Relaxed structures: Cmcm ZrSi2(010) on P2/c ScTaO4(110)

6 cells of ZrSi2(010) on 2 of ScTaO4(110), with [101] along [001]; the film is strained by −1.6% and −4.7% in the plane and +2.9% along its normal. The learned potential PET-MAD placed the film on the substrate, for up to three pairs of terminations. DFT then relaxed up to 6 Å on each side of the interface, with the rest of the substrate held and the rest of the film rigid, and the same atoms of each slab alone.

The strained slab of Cmcm ZrSi2(010) alone (48 Si and 24 Zr atoms), relaxed in r2SCAN+rVV10:
72
Lattice="5.1084 0 0 -0.2442 14.8684 0 0 0 25.92" pbc="T T F"
Zr 1.16 2.23 6.473
Zr 3.673 4.708 6.473
Zr 1.078 7.186 6.473
Zr 3.592 9.664 6.473
Zr 0.997 12.142 6.473
Zr 3.51 14.62 6.473
Si 3.714 2.23 7.045
Si 1.119 4.708 7.045
Si 3.632 7.186 7.045
Si 1.037 9.664 7.045
Si 3.551 12.142 7.045
Si 0.956 14.62 7.045
Si 2.458 0.991 8.647
Si 4.971 3.47 8.647
Si 2.376 5.947 8.646
Si 4.89 8.426 8.646
Si 2.295 10.904 8.646
Si 4.808 13.382 8.647
Zr 5.012 0.992 9.568
Zr 2.417 3.47 9.568
Zr 4.93 5.948 9.568
Zr 2.336 8.426 9.568
Zr 4.849 10.904 9.568
Zr 2.254 13.382 9.568
Si 1.16 2.231 11.743
Si 3.715 2.23 11.735
Si 1.12 4.708 11.735
Si 3.674 4.709 11.743
Si 1.079 7.187 11.743
Si 3.634 7.186 11.735
Si 1.039 9.664 11.735
Si 3.593 9.665 11.743
Si 0.998 12.143 11.743
Si 3.552 12.142 11.735
Si 0.957 14.62 11.735
Si 3.511 14.621 11.743
Zr 2.455 0.992 13.91
Zr 4.968 3.47 13.91
Zr 2.373 5.949 13.91
Zr 4.887 8.427 13.91
Zr 2.292 10.905 13.91
Zr 4.805 13.383 13.91
Si 5.01 0.993 14.778
Si 2.415 3.471 14.778
Si 4.928 5.949 14.778
Si 2.334 8.427 14.778
Si 4.847 10.905 14.778
Si 2.252 13.383 14.778
Si 1.161 2.228 16.333
Si 3.675 4.707 16.333
Si 1.08 7.185 16.333
Si 3.593 9.663 16.333
Si 0.998 12.141 16.333
Si 3.512 14.619 16.333
Zr 3.716 2.228 17.141
Zr 1.121 4.706 17.141
Zr 3.635 7.184 17.141
Zr 1.04 9.662 17.141
Zr 3.553 12.14 17.141
Zr 0.958 14.618 17.141
Si 2.465 0.986 19.36
Si 5.011 0.988 19.354
Si 2.415 3.466 19.354
Si 4.979 3.464 19.36
Si 2.384 5.942 19.36
Si 4.929 5.944 19.354
Si 2.334 8.422 19.354
Si 4.897 8.42 19.36
Si 2.302 10.899 19.36
Si 4.848 10.901 19.354
Si 2.253 13.379 19.354
Si 4.816 13.377 19.36

The interface (80 O, 20 Sc, 48 Si, 20 Ta and 24 Zr atoms), relaxed in r2SCAN+rVV10:
192
Lattice="5.1084 0 0 -0.2442 14.8684 0 0 0 48" pbc="T T F"
O 1.364 0.898 7.455
O 1.822 4.347 7.519
O 1.242 8.332 7.455
O 1.7 11.781 7.519
Sc 1.596 6.354 8.088
Sc 1.474 13.788 8.088
Ta 1.345 2.64 8.199
Ta 1.222 10.075 8.199
O 4.725 3.022 8.612
O 4.603 10.456 8.612
O 3.352 6.916 8.709
O 3.229 14.351 8.709
O 2.232 2.359 9.833
O 0.611 6.033 9.846
O 2.11 9.793 9.833
O 0.489 13.467 9.846
Ta 4.027 6.923 10.435
Ta 3.905 14.357 10.435
Sc 4.025 3.192 10.483
Sc 3.903 10.627 10.483
O 4.88 1.213 10.683
O 3.115 5.03 10.717
O 4.758 8.648 10.683
O 2.993 12.464 10.717
O 0.668 3.717 11.534
O 2.382 7.325 11.487
O 0.546 11.152 11.534
O 2.26 14.759 11.487
Sc 1.496 1.682 11.748
Ta 1.472 5.409 11.749
Sc 1.373 9.116 11.748
Ta 1.349 12.844 11.749
O 4.951 6.382 12.279
O 4.829 13.817 12.279
O 3.219 2.675 12.403
O 3.097 10.109 12.403
O 2.223 5.328 13.477
O 2.101 12.762 13.477
O 0.537 1.627 13.577
O 0.415 9.061 13.577
Ta 4.014 2.616 14.112
Sc 3.953 6.332 14.113
Ta 3.892 10.05 14.112
Sc 3.831 13.766 14.113
O 4.777 4.335 14.317
O 4.655 11.769 14.317
O 3.092 0.713 14.35
O 2.97 8.148 14.35
O 2.383 2.98 15.176
O 0.575 6.793 15.209
O 2.261 10.414 15.176
O 0.453 14.227 15.209
Ta 1.46 1.078 15.413
Sc 1.399 4.796 15.413
Ta 1.338 8.512 15.413
Sc 1.277 12.23 15.413
O 4.937 2.066 15.949
O 4.815 9.5 15.949
O 3.13 5.8 16.049
O 3.007 13.234 16.049
O 2.223 0.995 17.142
O 2.101 8.429 17.142
O 0.415 4.729 17.243
O 0.293 12.163 17.243
Sc 3.953 1.999 17.779
Ta 3.892 5.717 17.778
Sc 3.831 9.433 17.779
Ta 3.77 13.151 17.778
O 4.777 0.002 17.983
O 2.97 3.815 18.016
O 4.655 7.436 17.983
O 2.847 11.249 18.016
O 2.261 6.082 18.841
O 2.139 13.516 18.841
O 0.575 2.46 18.875
O 0.453 9.895 18.875
Sc 1.399 0.463 19.078
Ta 1.338 4.179 19.079
Sc 1.277 7.897 19.078
Ta 1.216 11.614 19.079
O 4.815 5.168 19.615
O 4.693 12.602 19.615
O 3.129 1.467 19.715
O 3.007 8.901 19.715
O 2.112 4.128 20.796
O 1.953 11.508 20.819
O 0.417 0.379 20.882
O 0.271 7.844 20.929
Ta 3.907 1.383 21.426
Sc 3.836 5.148 21.422
Sc 3.694 12.518 21.423
Ta 3.747 8.809 21.45
O 4.653 3.112 21.634
O 2.731 14.332 21.629
O 2.82 6.934 21.693
O 4.518 10.522 21.717
O 2.269 1.748 22.444
O 2.126 9.204 22.542
O 0.41 5.571 22.59
O 0.293 12.951 22.572
Sc 1.307 3.538 22.681
Ta 1.115 14.674 22.719
Ta 1.191 7.289 22.806
Sc 1.139 10.98 22.81
O 4.852 0.833 23.264
O 2.978 4.611 23.326
O 2.821 12.025 23.347
O 4.663 8.273 23.355
O 1.967 14.663 24.347
O 0.451 3.521 24.528
O 1.985 7.265 24.473
Ta 3.97 4.303 24.877
O 0.327 10.844 24.882
Sc 3.883 0.537 25.022
Ta 3.753 11.944 24.983
Sc 3.555 8.275 25.103
O 3.088 2.556 25.229
O 4.611 13.584 25.268
O 4.452 6.112 25.515
O 2.954 10.17 25.506
Si 0.41 10.541 26.625
Si 2.772 2.985 26.903
Si 0.244 5.743 27.015
Si 2.543 13.1 27.041
Si 0.301 0.695 27.558
Zr 2.86 10.58 27.771
Zr 0.258 3.187 28.031
Zr 2.815 5.498 27.96
Si 2.869 8.036 27.958
Zr 0.052 13.011 27.954
Zr 0.316 8.148 28.076
Zr 2.856 0.631 28.157
Si 1.431 11.789 30.099
Si 3.98 11.789 30.14
Si 1.562 1.897 30.198
Si 4.155 1.892 30.215
Si 1.551 4.369 30.159
Si 4.096 4.365 30.157
Si 1.537 6.837 30.18
Si 4.087 6.839 30.184
Si 4.036 9.341 30.166
Si 1.511 9.352 30.187
Si 1.354 14.252 30.213
Si 3.944 14.259 30.189
Zr 0.336 0.647 32.362
Zr 2.85 3.125 32.362
Zr 0.255 5.603 32.362
Zr 2.768 8.081 32.362
Zr 0.173 10.559 32.362
Zr 2.687 13.037 32.362
Si 2.892 0.647 33.23
Si 0.297 3.125 33.23
Si 2.81 5.603 33.23
Si 0.215 8.081 33.23
Si 2.729 10.559 33.23
Si 0.134 13.037 33.23
Si 4.151 1.886 34.772
Si 1.556 4.364 34.772
Si 4.069 6.842 34.772
Si 1.475 9.32 34.772
Si 3.988 11.798 34.772
Si 1.393 14.276 34.772
Zr 1.597 1.886 35.642
Zr 4.11 4.364 35.642
Zr 1.515 6.842 35.642
Zr 4.029 9.32 35.642
Zr 1.434 11.798 35.642
Zr 3.947 14.276 35.642
Si 0.341 0.647 37.813
Si 2.896 0.647 37.8
Si 0.301 3.125 37.8
Si 2.854 3.125 37.813
Si 0.259 5.603 37.813
Si 2.814 5.603 37.8
Si 0.219 8.081 37.8
Si 2.773 8.081 37.813
Si 0.178 10.559 37.813
Si 2.733 10.559 37.8
Si 0.138 13.037 37.8
Si 2.692 13.037 37.813
Zr 4.15 1.886 39.943
Zr 1.555 4.364 39.943
Zr 4.068 6.842 39.943
Zr 1.473 9.32 39.943
Zr 3.987 11.798 39.943
Zr 1.392 14.276 39.943
Si 1.594 1.885 40.644
Si 4.107 4.364 40.644
Si 1.512 6.841 40.644
Si 4.026 9.32 40.644
Si 1.431 11.798 40.644
Si 3.945 14.276 40.644

The strained slab of Cmcm ZrSi2(010) alone (48 Si and 24 Zr atoms), relaxed in r2SCAN+rVV10:
72
Lattice="5.1084 0 0 -0.2442 14.8684 0 0 0 26.88" pbc="T T F"
Si 0.301 0.73 6.724
Si 2.815 3.209 6.718
Si 0.22 5.687 6.729
Si 2.733 8.164 6.722
Si 0.138 10.643 6.722
Si 2.652 13.121 6.725
Zr 2.855 0.732 7.455
Zr 0.261 3.208 7.455
Zr 2.774 5.686 7.455
Zr 0.179 8.166 7.455
Zr 2.693 10.642 7.455
Zr 0.098 13.121 7.455
Si 1.558 1.97 9.612
Si 4.113 1.97 9.63
Si 1.518 4.447 9.63
Si 4.072 4.448 9.612
Si 1.477 6.926 9.612
Si 4.031 6.926 9.63
Si 1.436 9.404 9.63
Si 3.99 9.404 9.612
Si 1.396 11.882 9.612
Si 3.95 11.882 9.63
Si 1.355 14.36 9.63
Si 3.909 14.36 9.612
Zr 0.302 0.73 11.805
Zr 2.816 3.208 11.805
Zr 0.221 5.687 11.805
Zr 2.734 8.165 11.805
Zr 0.139 10.643 11.805
Zr 2.653 13.121 11.805
Si 2.857 0.731 12.673
Si 0.262 3.209 12.673
Si 2.776 5.687 12.673
Si 0.181 8.165 12.673
Si 2.695 10.643 12.673
Si 0.099 13.121 12.673
Si 4.117 1.969 14.214
Si 1.522 4.447 14.214
Si 4.035 6.925 14.214
Si 1.44 9.403 14.214
Si 3.954 11.881 14.214
Si 1.359 14.36 14.214
Zr 1.562 1.969 15.085
Zr 4.076 4.447 15.085
Zr 1.481 6.925 15.085
Zr 3.994 9.403 15.085
Zr 1.4 11.882 15.085
Zr 3.913 14.36 15.085
Si 2.861 0.731 17.242
Si 0.266 3.209 17.242
Si 2.78 5.687 17.242
Si 0.185 8.165 17.242
Si 2.698 10.643 17.242
Si 0.104 13.121 17.242
Si 0.307 0.731 17.256
Si 2.82 3.209 17.256
Si 0.225 5.687 17.256
Si 2.739 8.165 17.256
Si 0.144 10.643 17.256
Si 2.657 13.121 17.256
Zr 4.116 1.969 19.386
Zr 1.521 4.447 19.386
Zr 4.034 6.926 19.386
Zr 1.439 9.404 19.386
Zr 3.953 11.882 19.386
Zr 1.358 14.36 19.386
Si 1.56 1.969 20.086
Si 4.073 4.447 20.086
Si 1.478 6.925 20.086
Si 3.992 9.403 20.086
Si 1.397 11.881 20.086
Si 3.91 14.359 20.086

The interface (80 O, 20 Sc, 48 Si, 20 Ta and 24 Zr atoms), relaxed in r2SCAN+rVV10:
192
Lattice="5.1084 0 0 -0.2442 14.8684 0 0 0 46.08" pbc="T T F"
O 1.364 0.898 6.644
O 1.242 8.332 6.644
O 1.822 4.347 6.708
O 1.7 11.781 6.708
Sc 1.596 6.354 7.277
Sc 1.474 13.788 7.277
Ta 1.345 2.64 7.388
Ta 1.222 10.075 7.388
O 4.725 3.022 7.801
O 4.603 10.456 7.801
O 3.352 6.916 7.898
O 3.229 14.351 7.898
O 2.232 2.359 9.022
O 0.611 6.033 9.035
O 2.11 9.793 9.022
O 0.489 13.467 9.035
Ta 4.027 6.923 9.624
Ta 3.905 14.357 9.624
Sc 4.025 3.192 9.672
Sc 3.903 10.627 9.672
O 4.88 1.213 9.872
O 3.115 5.03 9.906
O 4.758 8.648 9.872
O 2.993 12.464 9.906
O 0.668 3.717 10.723
O 2.382 7.325 10.676
O 0.546 11.152 10.723
O 2.26 14.759 10.676
Sc 1.496 1.682 10.937
Ta 1.472 5.409 10.938
Sc 1.373 9.116 10.937
Ta 1.349 12.844 10.938
O 4.951 6.382 11.468
O 4.829 13.817 11.468
O 3.219 2.675 11.592
O 3.097 10.109 11.592
O 2.223 5.328 12.666
O 2.101 12.762 12.666
O 0.537 1.627 12.766
O 0.415 9.061 12.766
Ta 4.014 2.616 13.301
Sc 3.953 6.332 13.302
Ta 3.892 10.05 13.301
Sc 3.831 13.766 13.302
O 3.092 0.713 13.539
O 4.777 4.335 13.506
O 2.97 8.148 13.539
O 4.655 11.769 13.506
O 2.383 2.98 14.365
O 0.575 6.793 14.398
O 2.261 10.414 14.365
O 0.453 14.227 14.398
Ta 1.46 1.078 14.602
Sc 1.399 4.796 14.602
Ta 1.338 8.512 14.602
Sc 1.277 12.23 14.602
O 4.937 2.066 15.138
O 4.815 9.5 15.138
O 3.13 5.8 15.238
O 3.007 13.234 15.238
O 2.223 0.995 16.332
O 2.101 8.429 16.332
O 0.415 4.729 16.432
O 0.293 12.163 16.432
Sc 3.953 1.999 16.968
Ta 3.892 5.717 16.967
Sc 3.831 9.433 16.968
Ta 3.77 13.151 16.967
O 4.777 0.002 17.172
O 2.97 3.815 17.205
O 4.655 7.436 17.172
O 2.847 11.249 17.205
O 2.261 6.082 18.031
O 2.139 13.516 18.031
O 0.575 2.46 18.063
O 0.453 9.895 18.063
Sc 1.399 0.463 18.267
Ta 1.338 4.179 18.268
Sc 1.277 7.897 18.267
Ta 1.216 11.614 18.268
O 4.815 5.168 18.804
O 4.693 12.602 18.804
O 3.129 1.467 18.904
O 3.007 8.901 18.904
O 2.109 4.098 19.996
O 1.968 11.528 20.006
O 0.423 0.394 20.079
O 0.314 7.842 20.071
Ta 3.9 1.366 20.62
Sc 3.85 5.067 20.634
Ta 3.785 8.805 20.61
Sc 3.71 12.505 20.628
O 4.659 3.082 20.843
O 2.877 6.888 20.826
O 4.521 10.53 20.84
O 2.737 14.314 20.84
O 2.284 1.734 21.694
O 0.442 5.536 21.729
O 2.183 9.173 21.716
O 0.297 12.963 21.75
Sc 1.304 3.542 21.929
Ta 1.258 7.237 21.91
Ta 1.112 14.67 21.921
Sc 1.131 10.965 21.962
O 4.738 8.241 22.442
O 4.828 0.788 22.47
O 2.998 4.528 22.666
O 2.818 11.956 22.697
O 2.063 7.141 23.558
O 1.911 14.605 23.574
O 0.344 3.464 23.7
O 0.119 10.847 23.722
Sc 3.687 8.069 24.131
Sc 3.808 0.592 24.2
Ta 3.956 4.303 24.283
Ta 3.723 11.693 24.321
O 4.604 6.219 24.688
O 3.108 2.461 24.79
O 2.822 9.837 24.81
O 4.385 13.579 24.766
Si 2.549 2.06 26.419
Si 4.839 6.556 26.401
Si -0.135 13.982 26.395
Si 2.465 9.401 26.464
Si 2.244 12.03 26.626
Si 0.172 1.64 26.719
Si 2.614 4.539 26.711
Si -0.017 9.08 26.69
Si 0.123 4.146 26.766
Si 2.436 6.987 26.773
Si 2.243 14.473 26.79
Si 4.875 11.577 26.856
Zr 3.847 3.089 28.826
Zr 1.233 5.604 28.841
Zr 1.207 10.524 28.827
Zr 3.633 13.043 28.836
Zr 3.773 8.086 28.92
Zr 1.312 0.637 29.033
Si 3.87 0.635 29.736
Si 1.293 3.127 29.718
Si 3.791 5.583 29.723
Si 1.215 8.067 29.747
Si 3.742 10.561 29.725
Si 1.097 13.013 29.715
Si 0.029 1.874 31.268
Si 2.543 4.352 31.268
Si -0.052 6.83 31.268
Si 2.462 9.308 31.268
Si -0.133 11.786 31.268
Si 2.38 14.264 31.268
Zr 2.584 1.874 32.138
Zr -0.011 4.352 32.138
Zr 2.502 6.83 32.138
Zr -0.093 9.308 32.138
Zr 2.421 11.786 32.138
Zr -0.174 14.264 32.138
Si 1.326 0.635 34.314
Si 3.881 0.634 34.306
Si 1.286 3.112 34.306
Si 3.84 3.113 34.314
Si 1.245 5.591 34.314
Si 3.8 5.59 34.306
Si 1.205 8.068 34.306
Si 3.759 8.069 34.314
Si 1.164 10.547 34.314
Si 3.718 10.546 34.306
Si 1.123 13.024 34.306
Si 3.677 13.025 34.314
Zr 0.028 1.874 36.45
Zr 2.541 4.351 36.45
Zr -0.054 6.83 36.45
Zr 2.46 9.308 36.45
Zr -0.135 11.786 36.45
Zr 2.378 14.264 36.45
Si 2.583 1.874 37.414
Si -0.012 4.352 37.414
Si 2.502 6.83 37.414
Si -0.093 9.309 37.414
Si 2.42 11.787 37.414
Si -0.175 14.265 37.414
Si 1.327 0.635 39.102
Si 3.84 3.113 39.102
Si 1.245 5.591 39.102
Si 3.759 8.069 39.102
Si 1.164 10.547 39.102
Si 3.678 13.025 39.102
Zr 3.88 0.636 39.489
Zr 1.286 3.114 39.489
Zr 3.799 5.592 39.489
Zr 1.204 8.07 39.489
Zr 3.718 10.548 39.489
Zr 1.123 13.026 39.489

The strained slab of Cmcm ZrSi2(010) alone (48 Si and 24 Zr atoms), relaxed in r2SCAN+rVV10:
72
Lattice="5.1084 0 0 -0.2442 14.8684 0 0 0 25.92" pbc="T T F"
Si 0.033 1.833 6.547
Si 2.584 1.833 6.506
Si -0.01 4.312 6.498
Si 2.545 4.312 6.54
Si -0.052 6.791 6.545
Si 2.506 6.791 6.503
Si -0.092 9.266 6.505
Si 2.464 9.266 6.547
Si -0.131 11.745 6.54
Si 2.422 11.745 6.498
Si -0.17 14.226 6.504
Si 2.379 14.226 6.545
Zr 1.329 0.595 8.803
Zr 3.842 3.073 8.799
Zr 1.247 5.551 8.798
Zr 3.761 8.029 8.802
Zr 1.166 10.507 8.799
Zr 3.679 12.985 8.797
Si 3.883 0.595 9.582
Si 1.288 3.074 9.582
Si 3.801 5.551 9.581
Si 1.206 8.029 9.582
Si 3.72 10.508 9.582
Si 1.125 12.985 9.581
Si 0.032 1.835 11.139
Si 2.546 4.313 11.139
Si -0.049 6.791 11.139
Si 2.464 9.269 11.139
Si -0.131 11.747 11.139
Si 2.383 14.225 11.139
Zr 2.586 1.835 12.01
Zr -0.009 4.313 12.01
Zr 2.505 6.791 12.01
Zr -0.09 9.269 12.01
Zr 2.424 11.747 12.01
Zr -0.172 14.225 12.01
Si 1.329 0.596 14.185
Si 3.884 0.595 14.177
Si 1.289 3.073 14.177
Si 3.843 3.074 14.185
Si 1.248 5.552 14.185
Si 3.802 5.551 14.177
Si 1.207 8.029 14.177
Si 3.761 8.03 14.185
Si 1.166 10.508 14.185
Si 3.721 10.507 14.177
Si 1.126 12.985 14.177
Si 3.68 12.986 14.185
Zr 0.03 1.835 16.322
Zr 2.544 4.313 16.322
Zr -0.051 6.791 16.322
Zr 2.463 9.269 16.322
Zr -0.132 11.747 16.322
Zr 2.381 14.225 16.322
Si 2.586 1.836 17.285
Si -0.009 4.314 17.285
Si 2.504 6.792 17.285
Si -0.091 9.27 17.285
Si 2.423 11.748 17.285
Si -0.172 14.226 17.285
Si 1.329 0.596 18.973
Si 3.843 3.074 18.973
Si 1.248 5.552 18.973
Si 3.762 8.03 18.973
Si 1.167 10.508 18.973
Si 3.68 12.986 18.973
Zr 3.883 0.597 19.361
Zr 1.288 3.075 19.361
Zr 3.802 5.553 19.361
Zr 1.207 8.031 19.361
Zr 3.72 10.509 19.361
Zr 1.125 12.987 19.361
